Relaxed surfaces of TiCu4Te4 (P-43m)

Miller indices refer to the conventional cell with roughly a = 6.0 Å. A slab's termination, or an adsorbate's site, needn't be the most stable one. Unless it was free, the lattice is the bulk crystal's, which may come from another functional.

A (100) slab (12 Cu, 12 Te and 3 Ti atoms), relaxed in r2SCAN with the first 15 atoms held:
27
Lattice="5.9839 0 0 0 5.9839 0 0 0 32.6518" pbc="T T F"
Te 1.513 1.513 11.855
Te 4.471 4.471 11.855
Cu 0 0 13.334
Cu 2.992 2.992 13.334
Te 4.471 1.513 14.813
Te 1.513 4.471 14.813
Ti 0 0 16.326
Cu 2.992 0 16.326
Cu 0 2.992 16.326
Te 1.513 1.513 17.839
Te 4.471 4.471 17.839
Cu 0 0 19.318
Cu 2.992 2.992 19.318
Te 4.471 1.513 20.797
Te 1.513 4.471 20.797
Te 4.527 1.457 8.696
Te 1.457 4.527 8.696
Cu 2.992 2.992 10.085
Ti 0 0 10.314
Cu 2.992 0 10.252
Cu 0 2.992 10.252
Ti 0 0 22.292
Cu 2.992 0 22.33
Cu 0 2.992 22.33
Te 1.574 1.574 23.833
Te 4.41 4.41 23.833
Cu 0 0 24.87

A (110) slab (12 Cu, 12 Te and 3 Ti atoms), relaxed in r2SCAN:
27
Lattice="5.9839 0 0 0 8.4626 0 0 0 27.442" pbc="T T F"
Te 1.412 8.441 7.349
Cu 0.073 1.965 7.847
Te 4.345 6.29 9.416
Te 4.252 2.207 9.517
Cu 2.863 8.433 9.503
Ti 5.846 8.433 9.489
Cu 4.188 4.343 11.271
Te 1.361 0.006 11.637
Cu 5.867 2.196 11.567
Te 1.477 4.251 11.57
Cu 5.859 6.306 11.552
Cu 2.846 0.002 13.721
Te 4.423 2.059 13.721
Cu 3.015 4.235 13.721
Ti 5.931 4.239 13.721
Te 4.422 6.414 13.721
Te 1.361 0.006 15.805
Cu 5.867 2.196 15.875
Te 1.477 4.251 15.872
Cu 5.859 6.306 15.889
Cu 4.188 4.343 16.171
Te 4.252 2.207 17.925
Cu 2.863 8.433 17.939
Te 4.345 6.29 18.026
Ti 5.846 8.433 17.953
Cu 0.073 1.965 19.595
Te 1.412 8.441 20.093

A (100) slab (12 Cu, 12 Te and 3 Ti atoms), relaxed in r2SCAN with the first 13 atoms held:
27
Lattice="5.9839 0 0 0 5.9839 0 0 0 31.1728" pbc="T T F"
Te 1.513 1.513 11.855
Te 4.471 4.471 11.855
Cu 0 0 13.334
Cu 2.992 2.992 13.334
Te 4.471 1.513 14.813
Te 1.513 4.471 14.813
Ti 0 0 16.326
Cu 2.992 0 16.326
Cu 0 2.992 16.326
Te 1.513 1.513 17.839
Te 4.471 4.471 17.839
Cu 0 0 19.318
Cu 2.992 2.992 19.318
Cu 2.992 2.992 7.453
Cu 0 0 7.727
Te 4.428 1.556 8.785
Te 1.556 4.428 8.785
Cu 2.992 0 10.339
Cu 0 2.992 10.339
Ti 0 0 10.377
Te 4.465 1.519 20.774
Te 1.519 4.465 20.774
Ti 0 0 22.29
Cu 2.992 0 22.331
Cu 0 2.992 22.331
Te 1.492 1.492 23.788
Te 4.492 4.492 23.788

A (111) slab (12 Cu, 12 Te and 3 Ti atoms), relaxed in r2SCAN with the first 9 atoms held:
27
Lattice="8.4626 0 0 4.2313 7.3288 0 0 0 23.3371" pbc="T T F"
Cu 0 0 10.805
Cu 4.231 0 10.805
Cu 2.116 3.664 10.805
Cu 6.347 3.664 10.805
Te 2.092 1.208 11.659
Te 6.371 1.208 11.659
Te 4.231 4.914 11.659
Te 8.463 4.886 11.698
Ti 4.231 2.443 12.532
Te 0 0 8.155
Te 4.231 0.106 8.174
Cu 8.463 2.439 8.154
Te 2.207 3.611 8.174
Te 6.255 3.611 8.174
Cu 6.343 6.109 8.154
Cu 10.582 6.109 8.154
Ti 8.463 4.886 9.078
Cu 4.231 2.443 9.589
Cu 8.463 4.886 14.245
Cu 2.133 1.231 14.272
Cu 6.33 1.231 14.272
Cu 4.231 4.866 14.272
Te 4.231 2.443 15.172
Te 8.463 2.481 15.158
Te 6.38 6.088 15.158
Te 10.545 6.088 15.158
Ti 0 0 15.701

A (211) slab (20 Cu, 20 Te and 5 Ti atoms), relaxed in r2SCAN with the first 14 atoms held:
45
Lattice="8.4626 0 0 0 10.3645 0 0 0 26.9424" pbc="T T F"
Ti 4.231 0 12.236
Te 4.231 2.621 12.236
Cu 0 5.182 12.236
Cu 4.231 5.182 12.236
Te 0 2.581 12.264
Te 2.14 6.036 13.443
Te 6.323 6.036 13.443
Cu 2.116 8.637 13.457
Cu 6.347 8.637 13.457
Cu 0 1.727 14.679
Cu 4.231 1.727 14.679
Ti 0 6.91 14.679
Te 0 9.53 14.679
Te 4.231 9.491 14.707
Cu 0 1.906 7.702
Te 2.248 2.465 8.533
Te 6.215 2.465 8.533
Cu 2.114 4.878 9.214
Cu 6.349 4.878 9.214
Te 4.231 6.017 9.732
Ti 0 3.386 9.778
Te 0 6.102 9.777
Cu 4.231 8.356 10.469
Cu 2.118 1.706 11.022
Cu 6.345 1.706 11.022
Te 2.045 9.471 10.984
Te 6.418 9.471 10.984
Cu 0 7.848 11.89
Te 2.127 2.671 15.842
Te 6.335 2.671 15.842
Cu 2.133 5.273 15.932
Cu 6.33 5.273 15.932
Cu 0 8.639 17.133
Cu 4.231 8.666 17.134
Cu 0 1.985 17.207
Ti 4.231 3.533 17.206
Te 0 6.06 17.168
Te 4.231 6.115 17.178
Cu 2.156 1.718 18.401
Cu 6.307 1.718 18.401
Te 2.144 9.466 18.393
Te 6.318 9.466 18.393
Ti 0 0.07 19.355
Te 4.231 2.623 19.609
Te 0 2.617 19.74

A (210) slab (32 Cu, 32 Te and 8 Ti atoms), relaxed in r2SCAN with the first 26 atoms held:
72
Lattice="11.9679 0 0 0 13.3805 0 0 0 25.4044" pbc="T T F"
Te 4.471 10.058 10.703
Te 10.455 10.058 10.703
Cu 0 5.352 11.364
Cu 5.984 5.352 11.364
Cu 2.992 12.042 11.364
Cu 8.976 12.042 11.364
Te 4.471 0.646 12.026
Te 10.455 0.646 12.026
Te 1.513 7.352 12.056
Te 7.497 7.352 12.056
Ti 0 2.676 12.702
Cu 2.992 2.676 12.702
Ti 5.984 2.676 12.702
Cu 8.976 2.676 12.702
Cu 0 9.366 12.702
Cu 5.984 9.366 12.702
Te 1.513 11.381 13.348
Te 7.497 11.381 13.348
Te 4.471 4.706 13.379
Te 10.455 4.706 13.379
Cu 0 0 14.04
Cu 5.984 0 14.04
Cu 2.992 6.69 14.04
Cu 8.976 6.69 14.04
Te 4.471 8.674 14.702
Te 10.455 8.674 14.702
Te 0.913 3.766 6.728
Te 4.615 2.007 7.841
Cu 0.441 6.226 7.83
Te 1.563 8.525 7.919
Te 7.468 8.712 7.962
Ti 2.057 2.056 8.353
Cu 0.009 4.107 9.01
Te 1.481 12.81 9.046
Cu 0.391 10.484 9.069
Te 4.499 6.009 9.208
Cu 6.523 10.632 9.293
Te 7.672 12.829 9.273
Cu 3.954 0.108 9.427
Te 10.309 5.978 9.386
Cu 5.012 3.568 9.815
Cu 3.003 7.971 10.023
Ti 5.995 8.014 9.966
Ti 11.961 7.98 10.011
Cu 8.867 8.159 10.007
Cu 6.104 1.258 10.074
Cu 0.42 1.191 10.473
Te 7.541 3.337 10.673
Te 1.718 3.413 10.711
Te 7.702 1.939 14.694
Te 1.557 2.015 14.731
Cu 6.404 4.161 14.932
Cu 0.12 4.094 15.33
Cu 2.883 10.574 15.397
Ti 0.011 10.719 15.439
Ti 5.977 10.753 15.393
Cu 8.987 10.762 15.381
Cu 10.996 1.784 15.589
Cu 9.938 5.244 15.977
Te 4.325 12.754 16.018
Te 1.688 5.904 16.131
Cu 0.539 8.1 16.111
Te 10.483 12.724 16.196
Cu 6.375 8.249 16.336
Cu 5.993 1.245 16.394
Te 7.465 5.923 16.358
Ti 8.041 3.296 17.051
Te 1.484 10.02 17.443
Te 7.547 10.208 17.485
Te 10.599 3.345 17.563
Cu 6.425 12.507 17.575
Te 6.897 1.586 18.677
